Crystal record: VWP2 (Imm2)

VWP2 was modelled from VMoP2 (Imm2; itself a constructed crystal) by replacing Mo by W.

Method
r2SCAN: meta-GGA DFT (our DFT code), gave the structure
PBEsol: plane-wave DFT (our DFT code), relaxed for itself

Computing times, on virtual CPUs of a shared AMD EPYC server
Method | k-points | One run
r2SCAN (our DFT code) | 12×12×12 | 99 s on 1 CPU
PBEsol (our DFT code) | 12×12×12 | 44 s on 1 CPU
r2SCAN+D3(BJ)-ATM (our DFT code) | 12×12×12 | 46 s on 1 CPU
TM (VASP) | 12×12×12 | not given
HSE06 (our DFT code) | 10×10×10 | 86 s on 4 CPUs
PBEsol+DMFT (w2dynamics) | 12×12×12 | not given
One run is the wall time to compute the 4-atom cell from scratch, at fixed geometry with those k-points, plus any analysis of its bands, orbitals and charges, which differs between methods. DMFT's k-points and times are for primitive cells, which can have fewer atoms, and one run covers its bands and all the iterations of its loop.

The formation energy's elemental references include orthorhombic P. The plasma energy is the unscreened one, from the bands' slopes on the Fermi surface, which was sampled on a fine grid of its own, and not on the k-mesh. It is not the plasmon's energy, which is shifted by transitions between bands. Among metals that have been measured, Drude fits to optical data mostly come within 10% of such values for simple and noble metals. They are up to about 40% lower for transition metals and their compounds, and lower still for strongly correlated ones. The mean over directions is a root mean square. Spin-orbit coupling can matter with W: in tests on metals with 5d elements, it lowered the plasma energy by 5% typically and 17% at most. The resistivity is only the part that phonons cause in a perfect, ordered crystal, by the Boltzmann equation with harmonic phonons and no thermal expansion. In tests, half of 74 compounds measured 1.1 to 2 times r2SCAN's value, or 1.2 to 2.1 times PBEsol's, in part from their defects. A quarter measured more, carbides often several times as much, and a few about a third less than was computed. Spin-orbit coupling is left out, and can matter with W: in tests with Ta, W, Re, Ir and Pt, leaving it out put the resistivity 4 to 36% low. The mean over directions is the inverse of the mean conductivity, and is near a polycrystal's value.

Structure
The crystal is orthorhombic, Imm2 (No. 44), with a = 3.185 Å, b = 3.194 Å, c = 10.870 Å. Its sites are P 2a (0, 0, 0.5764), 2b (0, 1/2, 0.3365); V 2a (0, 0, 0.0020); W 2b (1/2, 0, 0.2474).

Properties
Property | r2SCAN | PBEsol
Formation energy (eV/atom) | −0.682 | −0.743
Volume per atom (Å³) | 13.82 | 13.57
Resistivity from phonons at 300 K (mean over directions), in μΩ cm | 22.0 | 20.4
Drude plasma energy (mean over directions), in eV | 4.14 | 4.14

It has no band gap in r2SCAN, and the states at the Fermi level are mainly V d and W d. It has none in HSE06 either. Dynamical mean-field theory (PBEsol+DMFT in w2dynamics; U = 4.9 eV and J = 0.64 eV on V d; a static U of 2 eV on P p) describes the paramagnet at 600 K. Such results depend on U and J, and some true Mott insulators stay metals. The paramagnet is a Fermi liquid. It has a mass enhancement of 1.2 and no large unscreened d moment.

Stability
At 0 K, r2SCAN finds no imaginary vibration in a supercell of 256 atoms.